Relaxed structures from a DFT study of interstitial Cu in B4C (Cm)

They can include metastable forms and reference structures, such as a clean host or a free molecule. Learned potentials proposed many of the starting structures, and made any amorphous part.

A periodic cell (B96C24Cu, charge +1), relaxed in r2SCAN with forces of up to 0.12 eV/Å left:
121
Lattice="-4.8622 0 8.8409 -8.7521 -5.594 -0.0004 8.7521 -5.594 0.0004" pbc="T T T"
B -4.372 -2.797 0.005
B 0.869 -9.736 0.526
B 0.871 -7.044 0.525
B 5.25 -6.954 0.532
B -3.461 -6.944 0.513
B -3.501 -4.233 0.531
B 0.841 -4.193 0.504
B 5.293 -4.244 0.513
B 0.843 -1.399 0.504
B -1.974 -9.287 1.349
B -1.974 -7.497 1.347
B -6.344 -6.391 1.338
B 2.409 -4.798 1.336
B -0.568 -10.263 1.433
B 3.812 -7.489 1.439
B -4.853 -7.414 1.424
B -0.569 -6.515 1.436
B 2.377 -6.54 1.36
B -0.587 -4.7 1.435
B -6.374 -4.649 1.358
B 3.9 -3.77 1.425
B -4.94 -3.694 1.441
B -1.999 -3.698 1.353
B -1.998 -1.897 1.352
B -0.588 -0.889 1.437
Cu 2.174 -2.798 1.514
B 0.935 -9.745 2.281
B -7.865 -6.956 2.311
B -3.395 -6.959 2.288
B 0.935 -7.033 2.28
B 5.32 -6.965 2.282
B -3.432 -4.22 2.28
B 0.886 -4.228 2.312
B 5.357 -4.227 2.287
B -2.525 -8.39 2.799
B -6.945 -5.562 2.805
B 1.807 -5.622 2.805
B -2.563 -2.796 2.799
B -4.305 -8.39 2.918
B -8.748 -5.561 2.919
B 0.004 -5.625 2.919
B -4.352 -2.796 2.912
C 1.072 -8.389 3.112
C -3.294 -5.591 3.111
C 5.458 -5.594 3.113
C 1.043 -2.795 3.161
B -0.261 -8.391 3.609
B -4.64 -5.582 3.583
B 4.112 -5.602 3.584
B -0.307 -2.795 3.592
C -1.601 -8.39 4.1
C -5.984 -5.589 4.081
C 2.768 -5.596 4.081
C -1.634 -2.796 4.099
C -5.066 -8.389 4.396
B -11.183 -5.596 4.435
C -9.458 -5.584 4.407
B -2.431 -5.594 4.434
C -0.706 -5.601 4.406
B -6.805 -2.797 4.426
C -5.076 -2.796 4.399
B -6.806 -8.391 4.455
B 2.817 -6.954 4.95
B -5.93 -6.949 4.947
B -5.934 -4.232 4.948
B 2.823 -4.237 4.946
B -1.563 -9.749 4.96
B -1.561 -7.032 4.959
B -1.561 -4.159 4.956
B -1.559 -1.434 4.957
B -4.421 -9.293 5.765
B -4.42 -7.491 5.763
B -8.799 -6.494 5.772
B -0.051 -6.495 5.774
B -8.803 -4.694 5.772
B -0.047 -4.695 5.77
B -4.428 -3.698 5.767
B -4.428 -1.898 5.766
B -3.001 -10.278 5.863
B -7.373 -7.478 5.864
B 1.373 -7.48 5.857
B -3.001 -6.501 5.865
B -3.003 -4.683 5.865
B -7.38 -3.704 5.859
B 1.379 -3.705 5.867
B -3.003 -0.907 5.868
B -1.485 -9.762 6.705
B -5.855 -6.967 6.692
B -1.484 -7.017 6.703
B 2.888 -6.965 6.696
B -5.864 -4.221 6.694
B -1.483 -4.172 6.702
B 2.898 -4.217 6.691
B -1.482 -1.419 6.702
B -4.978 -8.389 7.207
B -9.362 -5.591 7.22
B -0.61 -5.594 7.22
B -5.005 -2.796 7.203
B -6.762 -8.39 7.327
B -11.158 -5.587 7.333
B -2.406 -5.6 7.333
B -6.788 -2.797 7.33
C -1.35 -8.389 7.527
C -5.726 -5.598 7.514
C 3.027 -5.586 7.514
C -1.329 -2.796 7.527
B -2.699 -2.796 7.918
B -2.696 -8.389 7.988
B -7.072 -5.578 7.973
B 1.681 -5.608 7.973
C -4.035 -8.39 8.496
C -8.402 -5.584 8.5
C 0.351 -5.602 8.5
C -4.038 -2.795 8.475
B -4.878 -11.165 8.839
B -9.181 -8.392 8.826
C -7.471 -8.39 8.813
C -11.891 -5.574 8.816
B -4.878 -5.618 8.839
C -3.138 -5.612 8.816
C -7.506 -2.796 8.824

A periodic cell (B96C24Cu, charge +3), relaxed in r2SCAN with forces of up to 0.17 eV/Å left:
121
Lattice="-4.8622 0 8.8409 -8.7521 -5.594 -0.0004 8.7521 -5.594 0.0004" pbc="T T T"
B 0.875 -9.762 0.514
B -3.503 -6.969 0.512
B 0.88 -7.047 0.513
B 5.199 -6.948 0.52
B -3.552 -4.259 0.515
B 0.897 -4.176 0.505
B 5.25 -4.243 0.515
B 0.9 -1.441 0.506
B -1.993 -9.304 1.334
B -1.992 -7.506 1.329
B -6.355 -6.507 1.339
B 2.381 -6.51 1.342
B -6.373 -4.703 1.34
B 2.397 -4.705 1.337
B -2.049 -3.773 1.293
B -2.048 -1.843 1.298
B -0.568 -10.277 1.426
B -4.941 -7.492 1.421
B 3.792 -7.493 1.437
B -0.567 -6.527 1.428
B -0.573 -4.734 1.401
B -4.961 -3.715 1.436
B 3.81 -3.715 1.426
B -0.568 -0.888 1.405
B 0.95 -9.765 2.266
B -7.759 -7.01 2.295
B -3.426 -6.98 2.256
B 0.951 -7.041 2.265
B 5.3 -6.97 2.281
B -3.452 -4.241 2.277
B 0.99 -4.197 2.299
B 5.326 -4.228 2.26
Cu -0.642 -2.819 2.382
B -2.547 -8.4 2.778
B -6.926 -5.583 2.794
B 1.825 -5.626 2.793
B -4.336 -8.399 2.886
B -8.719 -5.58 2.899
B 0.033 -5.631 2.902
B -4.384 -2.81 2.918
B -2.603 -2.807 2.862
C 1.081 -8.403 3.09
C -3.304 -5.615 3.087
C 5.447 -5.596 3.09
C 1.081 -2.801 3.135
B -0.264 -8.402 3.562
B -4.647 -5.603 3.561
B 4.103 -5.605 3.561
C -1.603 -8.401 4.07
C -5.982 -5.595 4.08
C 2.767 -5.613 4.079
C -1.568 -2.814 4.149
B -6.742 -8.404 4.406
C -5.038 -8.401 4.383
C -9.46 -5.576 4.37
B -2.445 -5.623 4.402
C -0.709 -5.628 4.371
B 6.31 -5.589 4.4
B -6.811 -2.808 4.413
C -5.085 -2.806 4.399
B 0.129 -2.771 4.618
B -1.562 -9.754 4.931
B -1.56 -7.049 4.93
B 2.816 -6.97 4.945
B -5.92 -6.944 4.927
B 2.826 -4.269 4.93
B -5.933 -4.239 4.943
B -1.567 -4.202 4.934
B -1.563 -1.421 4.933
B -8.842 -6.51 5.716
B -0.039 -6.515 5.747
B -8.79 -4.7 5.744
B -0.091 -4.71 5.717
B -3.003 -10.293 5.84
B -4.433 -9.313 5.75
B -7.375 -7.505 5.82
B -4.43 -7.498 5.751
B 1.375 -7.494 5.844
B -3.003 -6.513 5.845
B -3.018 -4.696 5.845
B -7.377 -3.713 5.845
B -4.431 -3.709 5.767
B 1.369 -3.703 5.822
B -4.432 -1.91 5.765
B -3.014 -0.924 5.845
B -1.477 -9.777 6.685
B -5.858 -6.965 6.693
B -1.473 -7.027 6.683
B 2.885 -6.981 6.693
B -5.866 -4.228 6.691
B -1.497 -4.187 6.696
B 2.889 -4.244 6.693
B -1.501 -1.43 6.696
B -5.01 -8.402 7.209
B -9.357 -5.614 7.208
B -0.601 -5.599 7.203
B -4.988 -2.807 7.214
B -6.8 -8.402 7.326
B -11.155 -5.607 7.318
B -2.404 -5.603 7.316
B -6.789 -2.808 7.32
C -1.358 -8.397 7.509
C -5.738 -5.606 7.511
C 3.014 -5.603 7.51
C -1.349 -2.808 7.495
B -2.707 -8.405 7.984
B -7.075 -5.586 8.008
B 1.677 -5.621 8.008
B -2.694 -2.809 7.978
C -4.052 -8.405 8.484
C -8.421 -5.607 8.494
C 0.33 -5.601 8.495
C -4.028 -2.808 8.5
C -7.514 -8.403 8.804
C -11.873 -5.605 8.807
B -4.846 -5.611 8.818
C -3.12 -5.604 8.806
B -9.251 -2.806 8.835
C -7.523 -2.808 8.808
B -0.491 -2.809 8.83
B -4.848 -0.01 8.818

A periodic cell (B96C24Cu, charge -1), relaxed in r2SCAN with forces of up to 0.21 eV/Å left:
121
Lattice="-4.8622 0 8.8409 -8.7521 -5.594 -0.0004 8.7521 -5.594 0.0004" pbc="T T T"
B -4.359 -8.393 0.016
B -8.757 -5.589 0.044
C -7.03 -5.589 0.004
B 0.002 -5.595 0.039
B 3.841 -8.398 0.104
C -2.376 -2.752 0.094
B 5.208 -7.075 0.498
B -3.502 -6.944 0.548
B 5.25 -4.257 0.543
B -3.567 -4.129 0.517
B 0.842 -9.734 0.578
B 0.858 -7.044 0.571
B 0.881 -4.159 0.551
B 0.887 -1.428 0.555
B -1.997 -9.3 1.368
B -4.942 -7.479 1.45
B -1.993 -7.491 1.364
B -6.367 -6.49 1.376
B 2.373 -6.475 1.401
B -6.388 -4.708 1.404
B 2.381 -4.691 1.37
B -1.956 -3.683 1.402
B 3.808 -3.705 1.45
B -1.931 -1.903 1.435
B -0.575 -10.291 1.48
B 3.784 -7.441 1.506
B -0.57 -6.491 1.474
B -0.559 -4.677 1.484
B -4.994 -3.733 1.511
B -0.548 -0.913 1.501
B 0.94 -9.768 2.318
B -3.428 -6.965 2.291
B 0.943 -7.006 2.313
B 5.334 -6.972 2.268
B -3.418 -4.206 2.278
B 0.957 -4.158 2.299
B 5.319 -4.221 2.291
B 0.966 -1.427 2.304
B -2.561 -8.39 2.806
B -6.931 -5.602 2.832
B 1.819 -5.577 2.826
B -2.564 -2.795 2.836
B -4.354 -8.389 2.925
B -8.711 -5.601 2.942
B 0.036 -5.581 2.937
B -4.374 -2.797 2.919
C 1.075 -8.385 3.141
C -3.281 -5.586 3.101
C 5.457 -5.598 3.106
C 1.073 -2.794 3.117
B -0.34 -2.781 3.408
B -0.271 -8.386 3.602
B -4.623 -5.583 3.568
B 4.116 -5.601 3.576
C -1.615 -8.389 4.094
C -5.955 -5.6 4.103
C 2.783 -5.58 4.105
C -1.605 -2.797 4.114
C -5.081 -8.386 4.419
C -9.45 -5.61 4.408
B -2.42 -5.575 4.42
C -0.687 -5.572 4.409
B -6.786 -2.79 4.441
C -5.058 -2.789 4.409
B 1.921 -2.795 4.444
B -2.43 -0.017 4.421
B -1.574 -9.768 4.938
B -1.563 -7.011 4.939
B -5.929 -6.959 4.971
B 2.834 -6.941 4.965
B -5.899 -4.241 4.962
B 2.822 -4.221 4.971
B -1.541 -4.142 4.956
B -1.547 -1.447 4.955
B -3.027 -10.309 5.837
B -4.42 -9.286 5.792
B -4.416 -7.488 5.792
B -8.8 -6.501 5.785
B -3.02 -6.459 5.843
B -0.056 -6.481 5.774
B -8.807 -4.718 5.76
B -2.984 -4.667 5.846
B -0.043 -4.687 5.782
B -7.32 -3.741 5.822
B -4.385 -3.691 5.762
B -4.393 -1.894 5.757
B -2.99 -0.916 5.849
B -7.377 -7.48 5.875
B 1.408 -7.465 5.866
B 1.376 -3.7 5.879
B -5.853 -9.801 6.722
B -1.568 -9.779 6.664
B -5.856 -6.97 6.722
B -1.551 -6.978 6.658
B -5.79 -4.219 6.709
B -1.48 -4.168 6.706
B -5.807 -1.356 6.71
B -1.485 -1.422 6.709
B -9.374 -5.595 7.224
B -0.616 -5.597 7.221
B -4.882 -2.79 7.206
B -6.771 -8.388 7.343
B -4.959 -8.385 7.254
B -11.176 -5.595 7.335
B -2.419 -5.581 7.329
Cu -8.472 -3.089 7.332
C -1.593 -8.357 7.357
B -6.564 -2.764 7.452
C -1.333 -2.795 7.53
C -5.729 -5.588 7.551
C 3.023 -5.584 7.553
B -7.073 -5.586 8.039
B 1.671 -5.615 8.023
B -2.66 -2.797 8.031
B -2.621 -8.412 8.373
C -8.421 -5.563 8.53
C 0.33 -5.637 8.523
C -3.995 -2.791 8.535
C -4.081 -8.392 8.571
C -7.496 -8.392 8.834
C -3.135 -5.591 8.839

A periodic cell (B96C24Cu, net moment 1 μB), relaxed in r2SCAN with forces of up to 0.16 eV/Å left:
121
Lattice="-4.8622 0 8.8409 -8.7521 -5.594 -0.0004 8.7521 -5.594 0.0004" pbc="T T T"
B 0.87 -9.741 0.512
B 0.872 -7.041 0.514
B 5.246 -6.954 0.522
B -3.459 -6.946 0.504
B -3.507 -4.233 0.519
B 0.811 -4.168 0.503
B 5.291 -4.242 0.504
B 0.82 -1.426 0.503
B -1.964 -9.285 1.347
B -1.959 -7.504 1.346
B -6.346 -6.4 1.319
B 2.404 -4.786 1.312
B -6.381 -4.653 1.347
B -2.006 -3.701 1.343
B -2.003 -1.899 1.342
B -0.566 -10.259 1.429
B 3.806 -7.487 1.428
B -4.838 -7.403 1.413
B -0.566 -6.523 1.436
B 2.372 -6.534 1.351
B -0.598 -4.708 1.428
B 3.91 -3.778 1.414
B -4.948 -3.695 1.428
B -0.593 -0.887 1.431
Cu 2.213 -2.795 1.526
B -3.381 -9.821 2.276
B 0.932 -9.745 2.266
B -7.873 -6.961 2.305
B -3.378 -6.96 2.277
B 0.935 -7.035 2.268
B 5.315 -6.967 2.272
B -3.439 -4.22 2.268
B 0.877 -4.223 2.304
B -2.524 -8.39 2.792
B -6.946 -5.563 2.788
B 1.809 -5.622 2.788
B -2.57 -2.797 2.787
B -4.317 -8.391 2.902
B -8.749 -5.563 2.913
B 0.005 -5.621 2.913
B -4.36 -2.797 2.9
C 1.076 -8.389 3.092
C -3.295 -5.589 3.103
C 5.46 -5.597 3.105
C 1.037 -2.796 3.161
B -0.276 -8.391 3.543
B -4.642 -5.589 3.571
B 4.113 -5.603 3.574
B -0.306 -2.794 3.614
C -1.599 -8.391 4.091
C -5.986 -5.59 4.067
C 2.767 -5.595 4.066
C -1.646 -2.796 4.087
B -6.81 -8.393 4.45
C -5.066 -8.39 4.384
B 1.935 -8.393 4.411
C -9.457 -5.583 4.4
B -2.432 -5.588 4.428
C -0.707 -5.598 4.401
C -5.084 -2.796 4.388
B -2.43 -0.005 4.429
B -1.561 -9.748 4.946
B -5.936 -6.951 4.935
B -1.561 -7.031 4.945
B 2.81 -6.956 4.935
B -5.941 -4.231 4.935
B 2.819 -4.237 4.936
B -1.569 -4.151 4.958
B -1.565 -1.442 4.957
B -4.42 -7.491 5.749
B -3.001 -10.278 5.85
B -4.421 -9.293 5.754
B 1.36 -7.479 5.839
B -8.81 -6.502 5.767
B -0.057 -6.49 5.762
B -8.809 -4.699 5.76
B -0.057 -4.687 5.77
B -7.393 -3.704 5.842
B -4.434 -3.696 5.759
B -4.433 -1.899 5.757
B -7.375 -7.48 5.858
B -3.003 -6.5 5.851
B -3.009 -4.681 5.857
B 1.377 -3.703 5.863
B -3.008 -0.908 5.858
B -1.49 -9.765 6.691
B -5.853 -6.966 6.68
B -1.489 -7.014 6.691
B 2.876 -6.966 6.679
B -5.876 -4.219 6.678
B -1.497 -4.155 6.708
B 2.9 -4.217 6.682
B -1.496 -1.435 6.704
B -4.977 -8.389 7.193
B -9.371 -5.597 7.208
B -0.618 -5.588 7.21
B -5.021 -2.794 7.183
B -6.758 -8.389 7.32
B -11.167 -5.594 7.318
B -2.414 -5.594 7.32
B -6.801 -2.796 7.308
C -1.352 -8.389 7.513
C -5.731 -5.597 7.505
C 3.021 -5.588 7.505
C -1.367 -2.79 7.541
B -2.699 -8.388 7.968
B -7.079 -5.574 7.956
B 1.675 -5.611 7.961
B -2.673 -2.81 8.2
C -4.035 -8.39 8.484
C -8.406 -5.583 8.488
C 0.348 -5.604 8.49
C -4.115 -2.798 8.463
B -9.16 -8.39 8.803
C -7.456 -8.389 8.805
B -0.489 -8.391 8.835
C -11.898 -5.579 8.801
B -4.886 -5.612 8.835
C -3.148 -5.61 8.803
B 3.869 -5.578 8.834
C -7.513 -2.795 8.81

A periodic cell (B96C24Cu, charge +2, net moment 1 μB), relaxed in r2SCAN with forces of up to 0.22 eV/Å left:
121
Lattice="-4.8622 0 8.8409 -8.7521 -5.594 -0.0004 8.7521 -5.594 0.0004" pbc="T T T"
B 0.875 -9.759 0.514
B -3.505 -6.968 0.515
B 0.878 -7.048 0.514
B 5.202 -6.951 0.52
B -3.55 -4.259 0.517
B 0.899 -4.178 0.511
B 5.249 -4.243 0.515
B 0.903 -1.439 0.511
B -1.992 -9.303 1.329
B -1.992 -7.506 1.327
B -6.355 -6.5 1.34
B 2.379 -6.515 1.343
B -6.373 -4.698 1.34
B 2.396 -4.711 1.341
B -2.053 -3.764 1.29
B -2.053 -1.853 1.291
B -0.567 -10.278 1.423
B -4.941 -7.493 1.427
B 3.793 -7.495 1.44
B -0.567 -6.524 1.426
B -0.57 -4.733 1.405
B -4.96 -3.711 1.442
B 3.81 -3.715 1.43
B -0.567 -0.882 1.408
B 0.947 -9.765 2.268
B -7.754 -7.009 2.292
B -3.424 -6.981 2.26
B 0.947 -7.038 2.267
B 5.302 -6.975 2.283
B -3.448 -4.234 2.28
B 0.992 -4.197 2.296
B 5.328 -4.229 2.259
Cu -0.629 -2.808 2.331
B -2.545 -8.402 2.776
B -6.925 -5.582 2.792
B 1.825 -5.626 2.792
B -4.331 -8.402 2.893
B -8.719 -5.584 2.899
B 0.031 -5.626 2.901
B -4.368 -2.808 2.924
B -2.583 -2.807 2.857
C 1.08 -8.401 3.094
C -3.301 -5.613 3.088
C 5.449 -5.596 3.09
C 1.1 -2.803 3.144
B -0.263 -8.402 3.569
B -4.644 -5.601 3.559
B 4.105 -5.608 3.558
C -1.605 -8.402 4.07
C -5.979 -5.595 4.078
C 2.771 -5.616 4.079
C -1.531 -2.811 4.164
B -6.718 -8.404 4.392
C -5.025 -8.401 4.394
C -9.464 -5.582 4.377
B -2.447 -5.62 4.411
C -0.712 -5.625 4.378
B 6.305 -5.594 4.411
B -6.809 -2.811 4.417
C -5.082 -2.808 4.405
B 0.094 -2.789 4.434
B -1.564 -9.756 4.935
B -1.562 -7.049 4.934
B 2.817 -6.971 4.948
B -5.917 -6.947 4.932
B 2.834 -4.266 4.932
B -5.933 -4.242 4.947
B -1.584 -4.194 4.949
B -1.587 -1.428 4.949
B -8.837 -6.495 5.717
B -8.796 -4.696 5.749
B -0.083 -4.723 5.719
B -4.429 -9.31 5.761
B -7.388 -7.506 5.804
B -4.429 -7.498 5.761
B 1.374 -7.496 5.846
B -0.045 -6.519 5.752
B -7.378 -3.713 5.848
B -4.431 -3.711 5.773
B 1.364 -3.705 5.809
B -4.431 -1.91 5.771
B -3.004 -10.287 5.851
B -3.003 -6.517 5.854
B -3.018 -4.705 5.854
B -3.018 -0.911 5.856
B -1.48 -9.773 6.687
B -5.869 -6.969 6.69
B -1.478 -7.03 6.685
B 2.883 -6.982 6.696
B -5.868 -4.229 6.694
B -1.494 -4.19 6.694
B 2.882 -4.24 6.688
B -1.497 -1.427 6.692
B -5.015 -8.401 7.209
B -9.355 -5.607 7.202
B -0.601 -5.604 7.2
B -4.989 -2.808 7.218
B -6.81 -8.403 7.313
B -11.151 -5.602 7.322
B -2.4 -5.608 7.321
B -6.792 -2.809 7.322
C -1.366 -8.399 7.514
C -5.74 -5.608 7.513
C 3.013 -5.602 7.513
C -1.347 -2.808 7.497
B -2.715 -8.403 7.98
B -7.074 -5.586 8.017
B 1.678 -5.622 8.016
B -2.693 -2.808 7.972
C -4.056 -8.402 8.485
C -8.423 -5.608 8.494
C 0.329 -5.602 8.495
C -4.025 -2.808 8.5
C -7.517 -8.402 8.801
B -0.506 -8.402 8.839
C -11.87 -5.599 8.808
B -4.849 -5.611 8.823
C -3.117 -5.61 8.808
C -7.536 -2.808 8.802
B -0.494 -2.809 8.833
B -4.85 -0.01 8.822

A periodic cell (B96C24Cu, charge -1), relaxed in r2SCAN with forces of up to 0.19 eV/Å left:
121
Lattice="-4.8622 0 8.8409 -8.7521 -5.594 -0.0004 8.7521 -5.594 0.0004" pbc="T T T"
B 4.367 -8.361 0.009
Cu -0.991 -8.748 0.092
B 0.914 -9.772 0.524
B 0.899 -6.978 0.507
B 5.239 -6.959 0.526
B -3.624 -6.785 0.543
B -3.506 -4.165 0.507
B 0.861 -4.159 0.487
B 0.891 -1.445 0.508
B 5.259 -4.325 0.578
B -2.006 -7.456 1.32
B -6.355 -6.506 1.332
B 2.393 -6.472 1.337
B -6.347 -4.694 1.336
B 2.382 -4.677 1.298
B -1.997 -3.68 1.335
B -1.997 -1.887 1.342
B -4.942 -7.503 1.419
B 3.803 -7.47 1.444
B -0.577 -4.667 1.409
B -4.942 -3.68 1.438
B 3.835 -3.718 1.382
B -0.55 -0.926 1.427
B -0.547 -10.343 1.504
B -2.067 -9.512 1.494
B -0.569 -6.469 1.451
B 0.949 -4.162 2.233
B -3.436 -6.963 2.259
B 0.956 -6.998 2.258
B 5.317 -6.971 2.28
B 5.253 -4.273 2.318
B -7.776 -4.177 2.278
B -3.425 -4.202 2.262
B 0.965 -1.425 2.256
B -2.554 -8.418 2.76
B -6.902 -5.593 2.772
B 1.827 -5.572 2.767
B -2.553 -2.787 2.789
B -4.34 -8.403 2.878
B -8.686 -5.612 2.92
B 0.038 -5.566 2.888
B -4.354 -2.791 2.914
C 1.079 -8.381 3.086
C -3.274 -5.583 3.086
C 5.438 -5.644 3.147
C 1.084 -2.8 3.056
B -4.616 -5.555 3.538
B -0.255 -2.792 3.549
B -0.268 -8.376 3.557
B 4.101 -5.586 3.593
C -5.952 -5.552 4.039
C -1.606 -8.371 4.061
C 2.752 -5.582 4.065
C -1.588 -2.779 4.073
C -5.057 -8.386 4.332
B -6.781 -8.376 4.353
B 1.942 -8.375 4.425
B -11.166 -5.597 4.422
C -9.438 -5.579 4.391
B -2.409 -5.572 4.399
C -0.68 -5.569 4.381
C -5.081 -2.78 4.403
B -5.885 -6.93 4.85
B -1.551 -9.737 4.926
B -1.534 -7.008 4.92
B 2.824 -4.223 4.908
B -1.547 -4.138 4.938
B -1.536 -1.428 4.948
B 2.806 -6.933 4.953
B -5.941 -4.22 4.952
B -4.409 -9.294 5.715
B -4.38 -7.47 5.667
B -7.33 -7.429 5.719
B -2.989 -10.276 5.831
B -8.775 -6.463 5.753
B -2.976 -6.484 5.809
B -0.036 -6.473 5.755
B -8.795 -4.673 5.754
B -3.001 -4.666 5.835
B -0.039 -4.674 5.754
B -4.447 -3.696 5.776
B 1.384 -3.669 5.798
B -4.436 -1.883 5.774
B 1.373 -7.467 5.855
B -7.382 -3.688 5.855
B -2.989 -0.906 5.856
B -5.775 -6.902 6.556
B -1.481 -9.749 6.674
B -10.215 -7.004 6.694
B -1.477 -7 6.665
B 2.865 -6.941 6.714
B -5.909 -4.241 6.726
B -1.48 -4.154 6.685
B 2.896 -4.198 6.653
B -6.776 -8.263 7.131
B -4.929 -8.339 7.085
B -9.355 -5.556 7.223
B -0.617 -5.588 7.203
B -4.998 -2.792 7.207
B -11.149 -5.584 7.305
B -2.411 -5.581 7.293
B -6.793 -2.788 7.33
C -1.325 -8.371 7.496
C -5.847 -5.634 7.509
C 2.957 -5.557 7.545
C -1.324 -2.785 7.521
B -2.66 -8.375 7.957
B -2.662 -2.791 8.005
B -7.222 -6.094 8.075
B 1.626 -5.404 8.163
C -7.463 -7.646 8.446
C -3.98 -8.349 8.473
C 0.262 -5.647 8.508
C -8.499 -5.457 8.546
C -4.02 -2.793 8.478
B -9.062 -8.368 8.773
C -11.873 -5.594 8.796
B -4.919 -5.593 8.8
C -3.138 -5.577 8.784
C -7.507 -2.775 8.822
B -4.85 -0.019 8.828
